Relaxed structures: Pm-3m YPt3(100) on Pnma MgB4(101)

5 cells of YPt3(100) on 2 of MgB4(101), with [02-1] along [010]; the film is strained by +0.6% and −4.2% in the plane and +2.0% along its normal. The learned potential PET-MAD placed the film on the substrate, for up to three pairs of terminations. DFT then relaxed up to 6 Å on each side of the interface, with the rest of the substrate held and the rest of the film rigid, and the same atoms of each slab alone.

The strained slab of Pm-3m YPt3(100) alone (45 Pt and 15 Y atoms), relaxed in r2SCAN+rVV10:
60
Lattice="8.7544 0 0 0 9.1951 0 0 0 24" pbc="T T F"
Pt 6.666 1.406 6.592
Pt 3.008 2.261 6.647
Pt 7.536 5.266 6.646
Pt 3.879 6.113 6.592
Pt 7.857 8.066 6.624
Pt 2.689 8.652 6.626
Pt 0.601 1.119 6.721
Pt 5.275 3.761 6.686
Pt 1.19 6.403 6.722
Pt 5.273 8.356 6.837
Y 7.87 2.933 8.589
Y 2.672 4.587 8.589
Y 4.386 1.067 8.704
Y 6.155 6.451 8.706
Y 0.894 8.357 8.829
Pt 7.001 0.089 8.946
Pt 3.54 7.43 8.946
Pt 1.718 1.952 8.989
Pt 0.07 5.567 8.989
Pt 5.271 3.759 9.194
Pt 2.657 0.059 10.947
Pt 0.017 1.025 10.949
Pt 0.893 3.759 10.949
Pt 1.77 6.494 10.949
Pt 7.884 7.46 10.947
Pt 6.161 1.884 10.955
Pt 3.477 2.81 10.988
Pt 7.064 4.708 10.989
Pt 4.38 5.634 10.955
Pt 5.271 8.357 10.963
Pt 7.021 0.082 13.02
Y 4.395 1 13.048
Pt 1.768 1.921 13.02
Y 7.897 2.839 13.048
Pt 5.27 3.76 13.02
Y 2.644 4.678 13.048
Pt 0.017 5.599 13.02
Y 6.146 6.517 13.048
Pt 3.519 7.438 13.02
Y 0.893 8.356 13.048
Pt 0.019 1.001 15.134
Pt 3.521 2.84 15.134
Pt 7.023 4.679 15.134
Pt 1.77 6.519 15.134
Pt 5.272 8.357 15.134
Pt 2.644 0.082 15.154
Pt 6.146 1.921 15.154
Pt 0.893 3.76 15.154
Pt 4.395 5.599 15.154
Pt 7.897 7.438 15.154
Pt 7.02 0.083 17.078
Pt 1.767 1.922 17.078
Pt 5.269 3.761 17.078
Pt 0.017 5.6 17.078
Pt 3.518 7.439 17.078
Y 4.393 1.001 17.422
Y 7.895 2.84 17.422
Y 2.643 4.679 17.422
Y 6.144 6.518 17.422
Y 0.892 8.357 17.422

The interface (160 B, 40 Mg, 45 Pt and 15 Y atoms), relaxed in r2SCAN+rVV10:
260
Lattice="8.7544 0 0 0 9.1951 0 0 0 48" pbc="T T F"
Mg 1.054 3.664 7.305
Mg 5.431 3.664 7.305
B 1.095 1.339 7.39
B 5.472 1.339 7.39
Mg 3.278 8.069 7.414
Mg 7.655 8.069 7.414
B 2.468 0.978 8.123
B 4.099 0.983 8.121
B 6.845 0.978 8.123
B 8.476 0.983 8.121
B 3.278 4.794 8.077
B 7.655 4.794 8.077
B 1.091 7.323 8.33
B 5.468 7.323 8.33
B 2.433 6.303 8.614
B 4.125 6.303 8.619
B 6.81 6.303 8.614
B 8.502 6.303 8.619
B 1.093 9.064 8.552
B 5.47 9.064 8.552
B 0.247 4.694 9.286
B 1.932 4.689 9.273
B 4.624 4.694 9.286
B 6.309 4.689 9.273
B 3.283 1.929 9.451
B 7.66 1.929 9.451
B 3.279 3.665 9.51
B 7.656 3.665 9.51
B 1.092 6.197 9.841
B 5.469 6.197 9.841
B 0.256 0.793 9.873
B 1.936 0.791 9.871
B 4.633 0.793 9.873
B 6.313 0.791 9.871
Mg 3.284 7.725 10.441
Mg 7.661 7.725 10.441
Mg 1.097 2.892 10.718
Mg 5.474 2.892 10.718
B 3.284 0.847 10.901
B 7.661 0.847 10.901
B 1.094 6.79 11.487
B 5.471 6.79 11.487
Mg 3.286 4.773 11.596
Mg 7.663 4.773 11.596
Mg 1.094 9.086 12.003
Mg 5.471 9.086 12.003
B 3.283 1.475 12.516
B 7.66 1.475 12.516
B 2.443 6.842 12.533
B 4.123 6.842 12.533
B 6.82 6.842 12.533
B 8.5 6.842 12.533
B 1.094 3.997 12.837
B 5.471 3.997 12.837
B 1.094 5.732 12.976
B 5.471 5.732 12.976
B 2.443 2.99 13.084
B 4.123 2.99 13.084
B 6.82 2.99 13.084
B 8.5 2.99 13.084
B 0.254 1.376 13.707
B 1.934 1.376 13.707
B 4.632 1.376 13.707
B 6.311 1.376 13.707
B 3.283 7.829 13.815
B 7.66 7.829 13.815
B 3.283 0.369 13.954
B 7.66 0.369 13.954
B 1.094 2.891 14.275
B 5.471 2.891 14.275
B 0.254 6.719 14.258
B 1.934 6.719 14.258
B 4.632 6.719 14.258
B 6.311 6.719 14.258
Mg 3.283 4.475 14.788
Mg 7.66 4.475 14.788
Mg 1.094 8.783 15.179
Mg 5.471 8.783 15.179
B 3.283 6.778 15.293
B 7.66 6.778 15.293
B 1.094 3.532 15.894
B 5.471 3.532 15.894
Mg 3.283 1.527 16.008
Mg 7.66 1.527 16.008
Mg 1.094 5.835 16.399
Mg 5.471 5.835 16.399
B 2.443 3.591 16.929
B 4.123 3.591 16.929
B 6.82 3.591 16.929
B 8.5 3.591 16.929
B 3.283 7.419 16.912
B 7.66 7.419 16.912
B 1.094 0.746 17.233
B 5.471 0.746 17.233
B 1.094 2.482 17.372
B 5.471 2.482 17.372
B 2.443 8.934 17.48
B 4.123 8.934 17.48
B 6.82 8.934 17.48
B 8.5 8.934 17.48
B 0.254 7.32 18.103
B 1.934 7.32 18.103
B 4.632 7.32 18.103
B 6.311 7.32 18.103
B 3.283 4.578 18.211
B 7.66 4.578 18.211
B 3.283 6.313 18.349
B 7.66 6.313 18.349
B 0.254 3.468 18.654
B 1.934 3.468 18.654
B 4.632 3.468 18.654
B 6.311 3.468 18.654
B 1.094 8.835 18.671
B 5.471 8.835 18.671
Mg 3.283 1.224 19.183
Mg 7.66 1.224 19.183
Mg 1.094 5.532 19.575
Mg 5.471 5.532 19.575
B 3.283 3.527 19.689
B 7.66 3.527 19.689
B 1.094 0.281 20.29
B 5.471 0.281 20.29
Mg 3.283 7.471 20.403
Mg 7.66 7.471 20.403
Mg 1.094 2.584 20.795
Mg 5.471 2.584 20.795
B 2.443 0.34 21.325
B 4.123 0.34 21.325
B 6.82 0.34 21.325
B 8.5 0.34 21.325
B 3.283 4.168 21.308
B 7.66 4.168 21.308
B 1.094 6.69 21.629
B 5.471 6.69 21.629
B 1.094 8.426 21.768
B 5.471 8.426 21.768
B 2.443 5.683 21.876
B 4.123 5.683 21.876
B 6.82 5.683 21.876
B 8.5 5.683 21.876
B 0.254 4.069 22.499
B 1.934 4.069 22.499
B 4.632 4.069 22.499
B 6.311 4.069 22.499
B 3.283 1.327 22.607
B 7.66 1.327 22.607
B 3.283 3.062 22.745
B 7.66 3.062 22.745
B 0.254 0.217 23.05
B 1.934 0.217 23.05
B 4.632 0.217 23.05
B 6.311 0.217 23.05
B 1.094 5.584 23.066
B 5.471 5.584 23.066
Mg 7.653 7.148 23.603
Mg 3.29 7.152 23.596
Mg 1.112 2.273 24.018
Mg 5.464 2.276 23.999
B 3.284 0.3 24.095
B 7.667 0.257 24.071
B 1.075 6.208 24.668
B 5.465 6.223 24.699
Mg 7.659 4.214 24.814
Mg 3.291 4.172 24.891
Mg 1.1 8.527 25.154
Mg 5.461 8.521 25.199
B 7.71 0.887 25.672
B 3.316 0.968 25.718
B 2.434 6.247 25.692
B 4.114 6.271 25.724
B 8.488 6.26 25.732
B 6.801 6.292 25.75
B 1.134 3.421 26.111
B 5.518 3.45 26.07
B 1.083 5.142 26.134
B 6.882 2.41 26.231
B 8.565 2.378 26.233
B 5.47 5.194 26.221
B 4.178 2.436 26.332
B 2.499 2.478 26.459
B 6.383 0.822 26.841
B 0.305 0.772 26.868
B 1.994 0.836 26.906
B 4.688 0.83 26.878
B 3.266 7.283 26.925
B 7.685 7.253 27.045
B 3.336 9.023 27.132
B 7.719 8.98 27.164
B 0.251 6.094 27.433
B 1.925 6.082 27.387
B 5.614 2.303 27.463
B 6.289 6.219 27.481
B 4.615 6.288 27.514
B 1.052 2.239 27.572
Mg 7.82 3.841 27.919
Mg 4.024 3.949 28.127
Mg 1.333 8.168 28.085
Mg 5.6 8.451 28.288
B 7.671 6.038 28.483
B 3.156 6.322 28.469
Pt 0.545 2.287 29.71
Y 3.136 0.964 29.833
Y 1.46 4.864 30.009
Y 6.455 2.433 30.262
Y 4.948 6.217 30.34
Pt 2.372 7.452 30.379
Y 8.237 8.226 30.422
Pt 7.534 5.361 30.47
Pt 3.918 3.55 30.657
Pt 5.589 9.001 30.736
Pt 8.371 3.512 32.294
Pt 1.382 9.131 32.291
Pt 2.119 2.553 32.362
Pt 0.512 6.332 32.447
Pt 7.514 0.839 32.461
Pt 4.782 1.687 32.515
Pt 5.774 4.429 32.485
Pt 3.085 5.404 32.46
Pt 6.62 7.171 32.535
Pt 3.912 8.095 32.569
Y 3.065 0.764 34.549
Pt 0.472 1.686 34.514
Y 6.614 2.622 34.53
Pt 3.959 3.519 34.536
Y 1.332 4.415 34.501
Y 8.378 8.149 34.52
Pt 7.492 5.371 34.552
Y 4.847 6.262 34.563
Pt 2.211 7.171 34.572
Pt 5.72 9.043 34.555
Pt 7.47 0.763 36.614
Pt 4.843 1.681 36.611
Pt 2.217 2.602 36.614
Pt 8.345 3.52 36.611
Pt 5.719 4.441 36.614
Pt 3.092 5.359 36.611
Pt 0.467 6.28 36.614
Pt 6.594 7.198 36.611
Pt 3.968 8.119 36.614
Pt 1.342 9.037 36.611
Y 3.092 0.764 38.704
Pt 0.466 1.683 38.678
Y 6.594 2.603 38.704
Pt 3.968 3.522 38.678
Y 1.342 4.442 38.704
Pt 7.469 5.361 38.678
Y 4.843 6.281 38.704
Pt 2.217 7.2 38.678
Y 8.345 8.12 38.704
Pt 5.718 9.039 38.678
Pt 7.472 0.764 40.697
Pt 4.845 1.68 40.709
Pt 2.219 2.603 40.697
Pt 8.347 3.519 40.709
Pt 5.721 4.442 40.697
Pt 3.094 5.359 40.709
Pt 0.469 6.281 40.697
Pt 6.596 7.197 40.709
Pt 3.97 8.12 40.697
Pt 1.343 9.037 40.709

The strained slab of Pm-3m YPt3(100) alone (45 Pt and 15 Y atoms), relaxed in r2SCAN+rVV10:
60
Lattice="8.7544 0 0 0 9.1951 0 0 0 24" pbc="T T F"
Y 3.084 0.766 6.778
Y 6.586 2.605 6.778
Y 1.334 4.444 6.778
Y 4.835 6.283 6.778
Y 8.337 8.122 6.778
Pt 0.458 1.686 7.08
Pt 3.96 3.525 7.08
Pt 7.462 5.364 7.08
Pt 2.209 7.203 7.08
Pt 5.711 9.042 7.08
Pt 7.462 0.766 9.031
Pt 4.835 1.686 9.002
Pt 2.209 2.605 9.031
Pt 8.337 3.525 9.002
Pt 5.711 4.444 9.031
Pt 3.085 5.364 9.002
Pt 0.458 6.283 9.031
Pt 6.586 7.203 9.002
Pt 3.96 8.122 9.031
Pt 1.334 9.042 9.002
Y 3.085 0.766 11.105
Pt 0.459 1.685 11.102
Y 6.586 2.605 11.105
Pt 3.96 3.524 11.102
Y 1.334 4.444 11.105
Pt 7.462 5.363 11.102
Y 4.836 6.283 11.105
Pt 2.209 7.202 11.102
Y 8.337 8.122 11.105
Pt 5.711 9.041 11.102
Pt 7.462 0.766 13.178
Pt 4.836 1.684 13.176
Pt 2.21 2.605 13.178
Pt 8.337 3.523 13.176
Pt 5.711 4.444 13.178
Pt 3.085 5.362 13.176
Pt 0.459 6.283 13.178
Pt 6.587 7.201 13.176
Pt 3.961 8.122 13.178
Pt 1.334 9.04 13.176
Pt 0.458 1.687 15.242
Pt 3.96 3.526 15.242
Pt 7.462 5.365 15.242
Pt 2.209 7.204 15.242
Pt 5.711 9.043 15.242
Y 3.085 0.767 15.268
Y 6.586 2.606 15.268
Y 1.334 4.445 15.268
Y 4.835 6.284 15.268
Y 8.337 8.123 15.268
Pt 7.464 0.767 17.262
Pt 4.837 1.684 17.273
Pt 2.212 2.606 17.262
Pt 8.339 3.523 17.273
Pt 5.714 4.445 17.262
Pt 3.086 5.362 17.273
Pt 0.461 6.284 17.262
Pt 6.588 7.201 17.273
Pt 3.963 8.123 17.262
Pt 1.335 9.04 17.273
